Relaxed structures from a DFT study of CH3CHC adsorbed on Ru/Si-terminated CsCl-type RuSi(110)

They can include metastable forms and reference structures, such as a clean host or a free molecule. Learned potentials proposed many of the starting structures, and made any amorphous part.

A slab (C3H4Ru32Si32), relaxed in rev-vdW-DF2 with the first 32 atoms held:
71
Lattice="10.1525 0 0 -3.3842 9.5719 0 0 0 22.5" pbc="T T F"
Ru 0.846 1.196 6
Si 3.384 1.196 6
Ru 5.922 1.196 6
Si 8.46 1.196 6
Si 0 3.59 6
Ru 2.538 3.59 6
Si 5.076 3.59 6
Ru 7.614 3.59 6
Ru -0.846 5.982 6
Si 1.692 5.982 6
Ru 4.23 5.982 6
Si 6.768 5.982 6
Si -1.692 8.375 6
Ru 0.846 8.375 6
Si 3.384 8.375 6
Ru 5.922 8.375 6
Si 0 0 8.072
Ru 2.538 0 8.072
Si 5.076 0 8.072
Ru 7.614 0 8.072
Ru -0.846 2.393 8.072
Si 1.692 2.393 8.072
Ru 4.23 2.393 8.072
Si 6.768 2.393 8.072
Si -1.692 4.786 8.072
Ru 0.846 4.786 8.072
Si 3.384 4.786 8.072
Ru 5.922 4.786 8.072
Ru -2.538 7.179 8.072
Si 0 7.179 8.072
Ru 2.538 7.179 8.072
Si 5.076 7.179 8.072
Ru 0.818 1.205 10.079
Ru 5.921 1.183 10.083
Ru 2.525 3.585 10.093
Ru 7.618 3.594 10.088
Ru -0.822 5.983 10.141
Ru 4.238 5.968 10.088
Si 3.395 8.389 10.148
Ru 5.905 8.382 10.076
Si 3.381 1.207 10.162
Si 8.457 1.199 10.186
Si 0.002 3.585 10.186
Si 5.088 3.581 10.184
Si 1.711 5.989 10.19
Si 6.762 5.983 10.168
Si -1.725 8.398 10.171
Ru 0.842 8.35 10.156
Ru 2.499 0.089 12.11
Ru 4.25 2.353 12.12
Ru 9.293 2.415 12.127
Ru 5.961 4.78 12.133
Ru 7.535 7.188 12.112
Ru 4.21 9.548 12.121
Si 10.139 0.014 12.233
Si 6.761 2.372 12.238
Ru 0.977 4.748 12.192
Si 3.489 4.71 12.207
Si -1.65 4.814 12.219
Ru 2.643 7.105 12.179
Si 1.708 2.428 12.347
Si -0.233 7.369 12.322
Si 1.674 9.517 12.268
Si 5.059 7.154 12.376
C 1.04 6.552 13.371
C 0.897 5.567 14.365
H -0.118 5.425 14.765
H 2.987 5.334 14.908
C 1.984 5.138 15.314
H 1.909 4.071 15.564
H 1.884 5.706 16.256

A slab (C3H4Ru32Si32), relaxed in rev-vdW-DF2 with the first 32 atoms held:
71
Lattice="10.1525 0 0 -3.3842 9.5719 0 0 0 22.5" pbc="T T F"
Ru 0.846 1.196 6
Si 3.384 1.196 6
Ru 5.922 1.196 6
Si 8.46 1.196 6
Si 0 3.59 6
Ru 2.538 3.59 6
Si 5.076 3.59 6
Ru 7.614 3.59 6
Ru -0.846 5.982 6
Si 1.692 5.982 6
Ru 4.23 5.982 6
Si 6.768 5.982 6
Si -1.692 8.375 6
Ru 0.846 8.375 6
Si 3.384 8.375 6
Ru 5.922 8.375 6
Si 0 0 8.072
Ru 2.538 0 8.072
Si 5.076 0 8.072
Ru 7.614 0 8.072
Ru -0.846 2.393 8.072
Si 1.692 2.393 8.072
Ru 4.23 2.393 8.072
Si 6.768 2.393 8.072
Si -1.692 4.786 8.072
Ru 0.846 4.786 8.072
Si 3.384 4.786 8.072
Ru 5.922 4.786 8.072
Ru -2.538 7.179 8.072
Si 0 7.179 8.072
Ru 2.538 7.179 8.072
Si 5.076 7.179 8.072
Ru 0.842 1.192 10.087
Ru 5.911 1.211 10.076
Ru 2.549 3.595 10.082
Si 5.065 3.576 10.143
Ru 7.632 3.588 10.087
Ru -0.846 5.998 10.096
Ru 5.931 8.35 10.145
Ru 0.83 8.398 10.079
Si 3.381 1.198 10.185
Si 8.457 1.202 10.168
Si 0.01 3.581 10.184
Si 1.682 5.982 10.163
Ru 4.252 5.995 10.157
Si 6.769 5.965 10.187
Si -1.686 8.374 10.185
Si 3.353 8.396 10.171
Ru 2.514 0.003 12.125
Ru 7.576 0.069 12.111
Ru -0.827 2.357 12.135
Ru 4.246 2.421 12.12
Ru 0.89 4.78 12.119
Ru 2.441 7.186 12.112
Si 5.057 0.008 12.234
Si 1.708 2.403 12.241
Si -1.586 4.715 12.208
Ru 6.022 4.708 12.172
Ru -2.463 7.064 12.197
Si 6.76 9.527 12.206
Si 3.428 4.819 12.269
Si 4.817 7.332 12.344
Si 6.779 2.408 12.373
Si -0.029 7.15 12.354
C 6.021 6.397 13.374
C 6.926 6.745 14.385
H 7.558 5.941 14.785
H 6.116 8.697 14.892
C 6.741 7.905 15.329
H -2.445 8.341 15.62
H 6.245 7.554 16.25

A slab (C3H4Ru32Si32), relaxed in rev-vdW-DF2 with the first 32 atoms held:
71
Lattice="10.1525 0 0 -3.3842 9.5719 0 0 0 22.5" pbc="T T F"
Ru 0.846 1.196 6
Si 3.384 1.196 6
Ru 5.922 1.196 6
Si 8.46 1.196 6
Si 0 3.59 6
Ru 2.538 3.59 6
Si 5.076 3.59 6
Ru 7.614 3.59 6
Ru -0.846 5.982 6
Si 1.692 5.982 6
Ru 4.23 5.982 6
Si 6.768 5.982 6
Si -1.692 8.375 6
Ru 0.846 8.375 6
Si 3.384 8.375 6
Ru 5.922 8.375 6
Si 0 0 8.072
Ru 2.538 0 8.072
Si 5.076 0 8.072
Ru 7.614 0 8.072
Ru -0.846 2.393 8.072
Si 1.692 2.393 8.072
Ru 4.23 2.393 8.072
Si 6.768 2.393 8.072
Si -1.692 4.786 8.072
Ru 0.846 4.786 8.072
Si 3.384 4.786 8.072
Ru 5.922 4.786 8.072
Ru -2.538 7.179 8.072
Si 0 7.179 8.072
Ru 2.538 7.179 8.072
Si 5.076 7.179 8.072
Ru 0.844 1.197 10.094
Ru 5.926 1.192 10.088
Ru 2.527 3.596 10.084
Ru 7.612 3.598 10.073
Ru 4.229 5.981 10.097
Ru 0.839 8.374 10.074
Ru 5.918 8.376 10.074
Si 3.393 1.198 10.173
Si 8.453 1.192 10.175
Si -0.003 3.569 10.19
Si 5.08 3.581 10.174
Ru -0.823 5.966 10.155
Si 1.709 5.99 10.19
Si 6.766 5.984 10.181
Si -1.694 8.381 10.179
Si 3.385 8.384 10.178
Ru 2.557 0.009 12.12
Ru 4.239 2.386 12.118
Ru 9.266 2.394 12.112
Ru 5.927 4.77 12.122
Ru 2.525 7.215 12.113
Ru 7.526 7.246 12.114
Ru 4.243 9.567 12.127
Ru 0.948 4.706 12.17
Si 3.411 4.782 12.249
Si 0.004 0.039 12.278
Si 5.104 0.034 12.302
Si 1.696 2.365 12.277
Si 6.747 2.36 12.305
Si 8.413 4.777 12.285
Si -0.015 7.239 12.286
Si 5.044 7.17 12.275
C -0.535 5.774 13.403
C 0.292 5.159 14.364
H 1.695 6.781 14.723
H -0.06 4.205 14.78
C 1.287 5.888 15.226
H 2.128 5.237 15.507
H 0.795 6.218 16.158
